Relaxed structures from a DFT study of interstitial Li in HfO2 (P21/c)

They can include metastable forms and reference structures, such as a clean host or a free molecule. Learned potentials proposed many of the starting structures, and made any amorphous part.

A periodic cell (Hf48LiO96, charge +1), relaxed in HSE06:
145
Lattice="-4.2463 10.3485 -5.2284 4.2463 10.3485 5.2284 11.134 -5.1742 -5.2284" pbc="T T T"
Hf 7.797 7.568 -8.919
O 6.226 6.447 -7.957
O 6.688 3.928 -7.732
O 6.678 9.106 -7.711
O 8.527 1.714 -7.047
O 3.39 6.885 -7.046
O 8.541 6.906 -7.04
Hf 5.116 2.808 -6.757
Hf -0.02 7.972 -6.754
Hf 5.1 7.966 -6.76
Hf 7.346 0.217 -6.318
Hf 2.209 5.389 -6.31
Hf 7.349 5.393 -6.317
Hf 2.219 10.552 -6.32
Hf 7.216 10.568 -6.248
O 9.064 9.545 -6.086
O 9.064 -0.874 -6.021
O 3.933 4.309 -6.034
O 9.065 4.305 -6.03
O -1.205 9.464 -6.02
O 3.938 9.472 -6.02
O 0.646 11.664 -5.35
O 10.888 11.692 -5.354
O 10.904 -3.834 -5.334
O 5.774 1.331 -5.348
O 10.917 1.333 -5.324
O 0.629 6.501 -5.339
O 5.775 6.513 -5.347
O 10.904 6.501 -5.34
O 5.722 11.7 -5.312
O 6.252 3.847 -5.13
O 1.117 9.006 -5.116
O 6.237 9.028 -5.101
O 8.094 0.882 -4.434
O 2.953 6.051 -4.427
O 8.087 6.051 -4.432
O 2.948 11.199 -4.423
O 8.054 11.223 -4.415
O -2.146 11.265 -4.434
Hf 4.676 4.961 -4.153
Hf 9.796 -0.215 -4.135
Hf 9.804 4.962 -4.142
Hf -0.447 10.132 -4.146
Hf 4.653 10.127 -4.112
Hf 9.793 10.155 -4.145
Hf 9.8 15.325 -4.13
Hf 6.907 2.375 -3.715
Hf 12.024 2.378 -3.7
Hf 1.764 7.537 -3.694
Hf 6.906 7.547 -3.704
Hf 12.031 7.547 -3.698
Hf 1.795 12.702 -3.701
Hf 6.893 12.74 -3.678
Hf 12.031 12.727 -3.7
O 8.611 -1.708 -3.41
O 3.5 3.45 -3.436
O 8.621 3.465 -3.417
O -1.637 8.644 -3.41
O 3.479 8.63 -3.399
O 8.626 8.642 -3.441
O 3.502 13.799 -3.421
O 8.617 13.818 -3.411
O -1.633 13.912 -3.373
O 5.335 1.25 -2.743
O 10.446 1.261 -2.702
O 0.199 6.425 -2.715
O 5.337 6.432 -2.737
O 10.457 6.433 -2.728
O 0.197 11.611 -2.726
O 5.325 11.601 -2.712
O 10.454 11.611 -2.737
O 5.319 16.778 -2.726
O 5.791 -1.26 -2.501
O 0.683 3.917 -2.488
O 5.817 3.922 -2.531
O 10.938 3.916 -2.5
O 0.679 9.093 -2.5
O 5.801 9.089 -2.495
O 10.936 9.102 -2.51
O 0.71 14.253 -2.536
O 5.802 14.268 -2.492
Li -1.673 15.789 -2.324
O 2.532 1.698 -1.832
O 7.636 1.717 -1.814
O 12.76 1.692 -1.795
O 2.517 6.871 -1.798
O 7.658 6.896 -1.829
O 12.77 6.886 -1.816
O 2.523 12.046 -1.819
O 7.64 12.069 -1.804
O 2.488 17.233 -1.823
Hf 4.26 2.765 -1.574
Hf -0.895 2.8 -1.522
Hf 9.35 2.813 -1.531
Hf -0.892 7.977 -1.526
Hf 4.231 7.974 -1.53
Hf 9.374 7.986 -1.538
Hf -0.864 13.128 -1.529
Hf 4.235 13.145 -1.521
Hf 1.34 0.229 -1.08
Hf 1.333 5.379 -1.07
Hf 6.495 5.393 -1.128
Hf 11.577 5.396 -1.082
Hf 1.339 10.555 -1.082
Hf 6.461 10.563 -1.085
Hf 1.341 15.726 -1.084
O 3.064 4.268 -0.827
O 8.195 4.32 -0.813
O 13.296 4.308 -0.786
O 3.048 9.463 -0.789
O 8.18 9.472 -0.809
O 3.046 14.639 -0.796
O 4.904 6.487 -0.135
O 10.01 6.514 -0.114
O 4.886 11.675 -0.106
O 0.245 3.85 0.128
O 5.424 3.8 0.051
O 10.492 3.85 0.118
O 0.242 9.015 0.117
O 5.359 9.003 0.12
O 10.496 9.021 0.108
O 0.218 14.19 0.097
O 5.36 14.191 0.119
O 0.238 19.383 0.119
O 7.187 6.037 0.795
O 12.329 6.06 0.8
O 2.081 11.226 0.798
O 7.201 11.214 0.797
O 2.07 16.396 0.795
Hf 3.914 4.915 0.944
O 2.111 6.019 0.854
Hf 8.917 4.963 1.09
Hf 3.793 10.134 1.089
Hf 8.916 10.128 1.076
Hf 3.792 15.306 1.094
Hf 6.017 7.542 1.532
Hf 11.139 7.549 1.526
Hf 6.019 12.717 1.524
O 2.601 8.644 1.836
O 7.725 8.625 1.808
O 2.609 13.812 1.819
O 4.365 6.372 2.502
O 4.451 11.599 2.508
O 4.923 9.082 2.738
Hf 3.36 8.032 3.726

A periodic cell (Hf48LiO96, charge +1), relaxed in DD-r2SCAN (22% exact exchange):
145
Lattice="-4.2408 10.328 -5.2028 4.2408 10.328 5.2028 11.0645 -5.164 -5.2028" pbc="T T T"
Hf 7.73 7.556 -8.874
O 6.165 6.432 -7.911
O 6.638 3.923 -7.697
O 6.629 9.091 -7.676
O 8.45 1.731 -6.992
O 3.337 6.894 -6.991
O 8.464 6.912 -6.986
Hf 5.072 2.799 -6.721
Hf 5.056 7.948 -6.724
Hf -0.039 7.953 -6.72
Hf 7.29 0.213 -6.286
Hf 2.177 5.375 -6.277
Hf 7.292 5.379 -6.285
Hf 2.188 10.528 -6.288
Hf 7.16 10.544 -6.214
O 9.009 9.542 -6.068
O 9.017 -0.851 -6.008
O 3.91 4.322 -6.022
O 9.017 4.317 -6.017
O -1.203 9.465 -6.007
O 3.916 9.477 -6.008
O 10.827 -3.824 -5.301
O 5.723 1.33 -5.315
O 10.843 1.332 -5.291
O 0.604 6.492 -5.306
O 5.725 6.502 -5.314
O 10.827 6.491 -5.307
O 0.62 11.644 -5.318
O 5.672 11.679 -5.279
O 10.813 11.672 -5.32
O 6.212 3.837 -5.108
O 1.103 8.987 -5.095
O 6.194 9.006 -5.078
O 8.025 0.858 -4.392
O 2.911 6.018 -4.385
O 8.018 6.017 -4.389
O -2.162 11.223 -4.394
O 2.903 11.154 -4.38
O 7.987 11.182 -4.373
Hf 9.737 -0.212 -4.112
Hf 4.642 4.955 -4.131
Hf 9.745 4.955 -4.12
Hf -0.456 10.116 -4.123
Hf 4.619 10.111 -4.089
Hf 9.733 10.138 -4.123
Hf 9.74 15.297 -4.108
Hf 6.86 2.374 -3.696
Hf 11.952 2.378 -3.681
Hf 1.742 7.526 -3.675
Hf 6.859 7.536 -3.685
Hf 11.959 7.536 -3.68
Hf 1.774 12.679 -3.683
Hf 6.846 12.718 -3.659
Hf 11.959 12.705 -3.681
O 8.574 -1.726 -3.41
O 3.487 3.423 -3.437
O 8.584 3.437 -3.417
O -1.626 8.607 -3.409
O 3.466 8.591 -3.4
O 8.587 8.605 -3.44
O 3.49 13.75 -3.423
O 8.579 13.769 -3.411
O -1.625 13.867 -3.371
O 5.296 1.245 -2.724
O 10.38 1.256 -2.682
O 0.184 6.41 -2.695
O 5.296 6.417 -2.718
O 10.391 6.418 -2.708
O 0.181 11.587 -2.707
O 5.283 11.576 -2.692
O 10.388 11.586 -2.716
O 5.278 16.743 -2.706
O 5.762 -1.255 -2.493
O 0.678 3.912 -2.48
O 5.786 3.917 -2.522
O 10.884 3.909 -2.491
O 0.675 9.077 -2.491
O 5.771 9.073 -2.486
O 10.881 9.086 -2.502
O 0.706 14.228 -2.528
O 5.771 14.243 -2.483
Li -1.697 15.768 -2.343
O 2.499 1.717 -1.804
O 7.577 1.736 -1.784
O 12.683 1.701 -1.773
O 2.485 6.878 -1.77
O 7.6 6.905 -1.8
O 12.687 6.893 -1.787
O 2.49 12.045 -1.791
O 7.581 12.066 -1.775
O 2.455 17.22 -1.796
Hf 4.235 2.757 -1.565
Hf -0.894 2.792 -1.513
Hf 9.3 2.804 -1.521
Hf -0.891 7.959 -1.517
Hf 4.208 7.955 -1.52
Hf 9.324 7.967 -1.528
Hf -0.867 13.103 -1.519
Hf 4.21 13.116 -1.511
Hf 1.328 0.226 -1.074
Hf 1.323 5.366 -1.063
Hf 6.46 5.38 -1.123
Hf 11.515 5.382 -1.076
Hf 1.327 10.532 -1.076
Hf 6.424 10.539 -1.078
Hf 1.328 15.693 -1.079
O 3.062 4.28 -0.838
O 8.169 4.335 -0.828
O 13.242 4.318 -0.798
O 3.045 9.466 -0.804
O 8.152 9.475 -0.822
O 3.042 14.633 -0.81
O 4.876 6.478 -0.129
O 9.954 6.504 -0.106
O 4.855 11.655 -0.099
O 5.404 3.791 0.047
O 0.25 3.84 0.124
O 10.447 3.84 0.115
O 0.246 8.996 0.112
O 5.339 8.985 0.116
O 10.451 9.001 0.104
O 0.222 14.162 0.092
O 5.34 14.161 0.115
O 0.244 19.343 0.115
O 7.138 6.003 0.811
O 12.255 6.027 0.817
O 2.058 11.185 0.813
O 7.152 11.171 0.814
O 2.047 16.344 0.811
Hf 3.904 4.907 0.942
O 2.093 5.989 0.87
Hf 8.878 4.957 1.087
Hf 3.778 10.118 1.085
Hf 8.877 10.112 1.072
Hf 3.777 15.28 1.09
Hf 5.99 7.531 1.524
Hf 11.087 7.537 1.52
Hf 5.992 12.696 1.518
O 2.606 8.608 1.811
O 7.707 8.588 1.782
O 2.616 13.765 1.793
O 4.345 6.358 2.495
O 4.429 11.574 2.502
O 4.912 9.066 2.72
Hf 3.355 8.011 3.708

A periodic cell (Hf48LiO96, charge +1), relaxed in r2SCAN:
145
Lattice="-4.2421 10.3633 -5.2226 4.2421 10.3633 5.2226 11.0983 -5.1817 -5.2226" pbc="T T T"
Hf 7.761 7.576 -8.91
O 6.189 6.453 -7.944
O 6.669 3.937 -7.724
O 6.66 9.123 -7.704
O 8.482 1.737 -7.017
O 3.358 6.917 -7.015
O 8.496 6.935 -7.01
Hf 5.096 2.813 -6.745
Hf -0.026 7.986 -6.743
Hf 5.08 7.98 -6.749
Hf 7.314 0.219 -6.312
Hf 2.191 5.398 -6.303
Hf 7.317 5.402 -6.311
Hf 2.201 10.569 -6.313
Hf 7.184 10.584 -6.239
O 9.038 9.573 -6.092
O 9.045 -0.854 -6.033
O 3.927 4.336 -6.047
O 9.045 4.332 -6.042
O -1.198 9.498 -6.032
O 3.933 9.509 -6.033
O 10.857 -3.837 -5.324
O 5.741 1.336 -5.337
O 10.872 1.338 -5.314
O 0.61 6.514 -5.328
O 5.743 6.525 -5.337
O 10.857 6.514 -5.329
O 0.626 11.684 -5.34
O 5.69 11.72 -5.301
O 10.844 11.713 -5.343
O 6.238 3.85 -5.125
O 1.117 9.016 -5.112
O 6.221 9.037 -5.095
O 8.052 0.861 -4.407
O 2.926 6.038 -4.4
O 8.046 6.038 -4.403
O 2.919 11.193 -4.394
O 8.015 11.22 -4.388
O -2.159 11.261 -4.408
Hf 9.768 -0.217 -4.126
Hf 4.66 4.967 -4.145
Hf 9.775 4.967 -4.134
Hf -0.449 10.145 -4.137
Hf 4.638 10.14 -4.103
Hf 9.764 10.167 -4.137
Hf 9.771 15.345 -4.122
Hf 6.88 2.377 -3.712
Hf 11.983 2.381 -3.697
Hf 1.75 7.546 -3.691
Hf 6.879 7.557 -3.7
Hf 11.99 7.557 -3.696
Hf 1.782 12.718 -3.698
Hf 11.99 12.744 -3.697
Hf 6.866 12.757 -3.675
O 3.499 3.434 -3.452
O 8.61 8.635 -3.454
O 8.597 -1.732 -3.425
O 8.607 3.448 -3.432
O -1.626 8.636 -3.425
O 3.478 8.62 -3.415
O 3.502 13.797 -3.438
O 8.602 13.817 -3.426
O -1.623 13.911 -3.388
O 5.308 1.249 -2.736
O 10.404 1.26 -2.695
O 0.185 6.432 -2.708
O 5.309 6.439 -2.73
O 10.415 6.439 -2.721
O 0.183 11.625 -2.719
O 5.297 11.614 -2.705
O 10.413 11.625 -2.729
O 5.291 16.799 -2.719
O 5.782 -1.259 -2.5
O 0.687 3.926 -2.487
O 5.807 3.931 -2.529
O 10.916 3.924 -2.498
O 0.684 9.109 -2.498
O 5.792 9.105 -2.493
O 10.914 9.118 -2.509
O 0.716 14.277 -2.535
O 5.792 14.292 -2.491
Li -1.693 15.828 -2.349
O 2.509 1.723 -1.808
O 7.599 1.742 -1.788
O 12.713 1.711 -1.775
O 2.496 6.902 -1.775
O 7.622 6.929 -1.805
O 12.721 6.916 -1.792
O 2.501 12.086 -1.795
O 7.603 12.108 -1.779
O 2.467 17.278 -1.801
Hf 4.249 2.771 -1.569
Hf -0.892 2.807 -1.517
Hf 9.326 2.819 -1.525
Hf -0.889 7.991 -1.521
Hf 4.221 7.987 -1.524
Hf 9.35 8 -1.532
Hf -0.864 13.152 -1.524
Hf 4.224 13.166 -1.516
Hf 1.331 0.231 -1.08
Hf 1.326 5.389 -1.069
Hf 6.474 5.404 -1.128
Hf 11.541 5.406 -1.082
Hf 1.33 10.573 -1.082
Hf 6.439 10.58 -1.084
Hf 1.332 15.751 -1.084
O 3.068 4.295 -0.844
O 8.187 4.349 -0.833
O 13.271 4.334 -0.804
O 3.051 9.498 -0.808
O 8.17 9.508 -0.827
O 3.049 14.682 -0.815
O 4.883 6.501 -0.131
O 9.973 6.527 -0.109
O 4.863 11.696 -0.102
O 5.421 3.802 0.049
O 0.254 3.852 0.126
O 10.474 3.853 0.117
O 0.25 9.026 0.115
O 5.354 9.014 0.119
O 10.478 9.031 0.107
O 0.226 14.21 0.095
O 5.356 14.209 0.117
O 0.247 19.409 0.118
O 7.155 6.024 0.816
O 12.284 6.048 0.822
O 2.063 11.223 0.819
O 7.169 11.21 0.819
O 2.053 16.4 0.816
Hf 3.914 4.918 0.946
O 2.097 6.01 0.874
Hf 8.898 4.969 1.092
Hf 3.786 10.147 1.091
Hf 8.897 10.141 1.078
Hf 3.786 15.327 1.096
Hf 6 7.552 1.529
Hf 11.108 7.558 1.524
Hf 6.002 12.734 1.522
O 2.607 8.637 1.815
O 7.72 8.617 1.787
O 2.617 13.812 1.798
O 4.35 6.379 2.502
O 4.432 11.613 2.509
O 4.923 9.098 2.733
Hf 3.358 8.044 3.725
